Relaxed structures: P4/nmm BaHBr(001) on Fd-3m Si(111)

3 cells of BaHBr(001) on 5 of Si(111), with [110] along [1-21]; the film is strained by +4.1% and +0.2% in the plane and −2.0% along its normal. The learned potential PET-MAD placed the film on the substrate, for up to three pairs of terminations. DFT then relaxed up to 6 Å on each side of the interface, with the rest of the substrate held and the rest of the film rigid, and the same atoms of each slab alone.

The interface (18 Ba, 18 Br, 23 H and 80 Si atoms), relaxed in r2SCAN+rVV10:
139
Lattice="0 6.6516 0 -9.6007 -3.3258 0 0 0 60.48" pbc="T T F"
H -9.589 -3.32 7.225
H -7.669 0.006 7.225
H -3.829 0.006 7.225
H -5.749 3.332 7.225
H -1.909 3.332 7.225
Si -9.592 -3.322 8.719
Si -7.672 0.004 8.719
Si -3.832 0.004 8.719
Si -5.752 3.33 8.719
Si -1.911 3.33 8.719
Si -7.673 -2.215 9.475
Si -9.593 1.111 9.475
Si -5.753 1.111 9.475
Si -1.913 1.111 9.475
Si -3.833 4.437 9.475
Si -7.671 -2.214 11.824
Si -9.591 1.112 11.824
Si -5.751 1.112 11.824
Si -1.911 1.112 11.824
Si -3.831 4.438 11.824
Si -9.591 -1.106 12.604
Si -5.751 -1.106 12.604
Si -7.671 2.22 12.604
Si -3.831 2.22 12.604
Si -1.911 5.546 12.604
Si -5.76 -1.109 14.951
Si -7.681 2.217 14.951
Si -3.84 2.217 14.951
Si 0 2.217 14.951
Si -1.92 5.543 14.951
Si -7.681 0 15.734
Si -3.84 0 15.734
Si 0 0 15.734
Si -5.76 3.326 15.734
Si -1.92 3.326 15.734
Si -7.681 0 18.086
Si -3.84 0 18.086
Si 0 0 18.086
Si -5.76 3.326 18.086
Si -1.92 3.326 18.086
Si -7.681 -2.217 18.87
Si -5.76 1.109 18.87
Si -1.92 1.109 18.87
Si -3.84 4.434 18.87
Si 0 4.434 18.87
Si -7.681 -2.217 21.222
Si -5.76 1.109 21.222
Si -1.92 1.109 21.222
Si -3.84 4.434 21.222
Si 0 4.434 21.222
Si -5.76 -1.109 22.006
Si -7.681 2.217 22.006
Si -3.84 2.217 22.006
Si 0 2.217 22.006
Si -1.92 5.543 22.006
Si -5.76 -1.109 24.357
Si -7.681 2.217 24.357
Si -3.84 2.217 24.357
Si 0 2.217 24.357
Si -1.92 5.543 24.357
Si -7.681 0 25.141
Si -3.84 0 25.141
Si 0 0 25.141
Si -5.76 3.326 25.141
Si -1.92 3.326 25.141
Si -7.667 0.006 27.514
Si -3.861 0.005 27.514
Si -9.59 3.326 27.485
Si -5.764 3.311 27.498
Si -1.938 3.325 27.485
Si -1.91 1.104 28.25
Si -0.018 4.43 28.249
Si -7.673 -2.22 28.27
Si -3.855 4.431 28.271
Si -5.763 1.12 28.361
Si -7.571 -2.257 30.627
Si -9.55 1.163 30.617
Si -1.984 1.163 30.618
Si -3.96 4.391 30.627
Si -5.764 1.126 30.757
Si -9.538 -1.121 31.155
Si -1.994 5.53 31.156
Si -5.764 -1.089 31.572
Si -7.702 2.236 31.55
Si -3.827 2.236 31.558
Br -9.207 -1.044 33.626
Br -2.335 5.608 33.626
Br -5.775 2.337 34.401
Ba -8.903 2.311 34.933
Ba -2.645 2.311 34.933
Ba -5.775 -1.01 34.975
H -0.976 0.646 36.284
H -0.973 3.972 36.284
H -7.48 -2.573 36.36
H -7.477 0.552 36.354
H -4.074 0.552 36.354
H -4.071 4.079 36.36
Ba -5.775 2.317 37.696
Ba -9.011 -1.012 37.788
Ba -2.54 5.639 37.788
Br -5.776 -1.012 38.823
Br -8.976 2.314 38.823
Br -2.575 2.314 38.823
Br -8.976 -1.013 41.108
Br -5.776 2.312 41.108
Br -2.575 5.638 41.108
Ba -5.777 -1.014 42.176
Ba -8.977 2.312 42.176
Ba -2.577 2.312 42.176
H -7.379 0.65 43.561
H -0.978 0.65 43.561
H -4.177 0.651 43.56
H -7.377 3.977 43.56
H -4.179 3.975 43.561
H -0.977 3.977 43.56
Ba -8.977 -1.012 44.944
Ba -5.777 2.314 44.944
Ba -2.576 5.639 44.944
Br -5.776 -1.012 46.012
Br -8.976 2.314 46.012
Br -2.575 2.314 46.012
Br -8.976 -1.013 48.297
Br -5.776 2.312 48.297
Br -2.575 5.638 48.297
Ba -5.782 -1.012 49.351
Ba -8.982 2.314 49.351
Ba -2.581 2.314 49.351
H -7.38 0.647 50.72
H -0.98 0.647 50.72
H -4.184 0.65 50.719
H -7.384 3.976 50.719
H -4.18 3.973 50.72
H -0.984 3.976 50.719
Ba -8.979 -1.011 52.08
Ba -5.779 2.315 52.08
Ba -2.578 5.641 52.08
Br -5.778 -1.01 53.214
Br -8.978 2.315 53.214
Br -2.577 2.315 53.214

The strained slab of P4/nmm BaHBr(001) alone (18 Ba, 18 Br and 18 H atoms), relaxed in r2SCAN+rVV10:
54
Lattice="0 6.6516 0 -9.6007 -3.3258 0 0 0 33.6" pbc="T T F"
Br -8.981 -1.011 7.16
Br -5.778 2.315 7.167
Br -2.575 5.641 7.16
Ba -5.78 -1.007 8.286
Ba -8.981 2.319 8.291
Ba -2.579 2.319 8.29
H -4.182 0.649 9.64
H -7.383 0.651 9.641
H -0.982 0.652 9.64
H -7.382 3.976 9.64
H -4.183 3.979 9.64
H -0.982 3.975 9.639
Ba -8.981 -1.009 10.995
Ba -5.78 2.316 10.994
Ba -2.58 5.643 10.995
Br -5.779 -1.014 12.049
Br -8.979 2.311 12.049
Br -2.579 2.311 12.049
Br -8.979 -1.016 14.333
Br -5.779 2.31 14.333
Br -2.579 5.636 14.333
Ba -5.78 -1.016 15.402
Ba -8.981 2.309 15.402
Ba -2.58 2.309 15.402
H -7.382 0.647 16.786
H -4.181 0.648 16.785
H -0.982 0.647 16.786
H -7.381 3.974 16.785
H -4.182 3.973 16.786
H -0.98 3.974 16.785
Ba -8.98 -1.014 18.169
Ba -5.78 2.311 18.169
Ba -2.58 5.637 18.169
Br -5.779 -1.014 19.238
Br -8.979 2.311 19.238
Br -2.579 2.311 19.238
Br -8.979 -1.016 21.523
Br -5.779 2.31 21.523
Br -2.579 5.636 21.523
Ba -5.785 -1.014 22.576
Ba -8.985 2.312 22.576
Ba -2.585 2.312 22.576
H -7.383 0.645 23.945
H -4.187 0.648 23.945
H -0.983 0.645 23.945
H -7.388 3.974 23.945
H -4.183 3.971 23.945
H -0.987 3.974 23.945
Ba -8.982 -1.013 25.305
Ba -5.782 2.313 25.305
Ba -2.582 5.639 25.305
Br -5.781 -1.013 26.44
Br -8.981 2.313 26.44
Br -2.581 2.313 26.44
